Relaxed crystal structures

CoPa2O6 (Immm), relaxed in r2SCAN+U:
{"group": "Immm", "cell": {"a": 3.793, "b": 11.139, "c": 5.242}, "sites": [["Co", "2a", 0, 0, 0], ["Pa", "4g", 0, 0.3382, 0], ["O", "4j", 0.5, 0, 0.2545], ["O", "8l", 0, 0.1692, 0.2527]]}

CoPt2O3 (C2), relaxed in r2SCAN+U:
{"group": "C2", "cell": {"a": 5.108, "b": 8.868, "c": 6.275, "beta": 105.89}, "sites": [["Co", "2a", 0, 0.3333, 0], ["Co", "2a", 0, 0.6668, 0], ["Pt", "2a", 0, 0, 0], ["Pt", "2b", 0, 0.4887, 0.5], ["Pt", "2b", 0, 0.1693, 0.5], ["Pt", "2b", 0, 0.8414, 0.5], ["O", "4c", 0.3967, 0.9911, 0.1692], ["O", "4c", 0.3744, 0.335, 0.1695], ["O", "4c", 0.3995, 0.6739, 0.1689]]}

CoPa2O6 (P-3m1), relaxed in r2SCAN+U:
{"group": "P-3m1", "cell": {"a": 3.892, "c": 8.519}, "sites": [["Co", "1a", 0, 0, 0], ["Pa", "2d", "1/3", "2/3", 0.3144], ["O", "2d", "1/3", "2/3", 0.0816], ["O", "2c", 0, 0, 0.2544], ["O", "2d", "1/3", "2/3", 0.5867]]}

CoPa2O6 (I4/mmm), relaxed in r2SCAN+U:
{"group": "I4/mmm", "cell": {"a": 3.762, "c": 15.599}, "sites": [["Co", "2a", 0, 0, 0], ["Pa", "4e", 0, 0, 0.3434], ["O", "8g", 0, 0.5, 0.0835], ["O", "4d", 0, 0.5, 0.25]]}

CoPt3O4 (C2/m), relaxed in r2SCAN+U:
{"group": "C2/m", "cell": {"a": 12.302, "b": 3.015, "c": 5.272, "beta": 98.81}, "sites": [["Co", "2a", 0, 0, 0], ["Pt", "2d", 0, 0.5, 0.5], ["Pt", "4i", 0.2514, 0, 0.7314], ["O", "4i", 0.087, 0, 0.6894], ["O", "4i", 0.4151, 0, 0.7985]]}
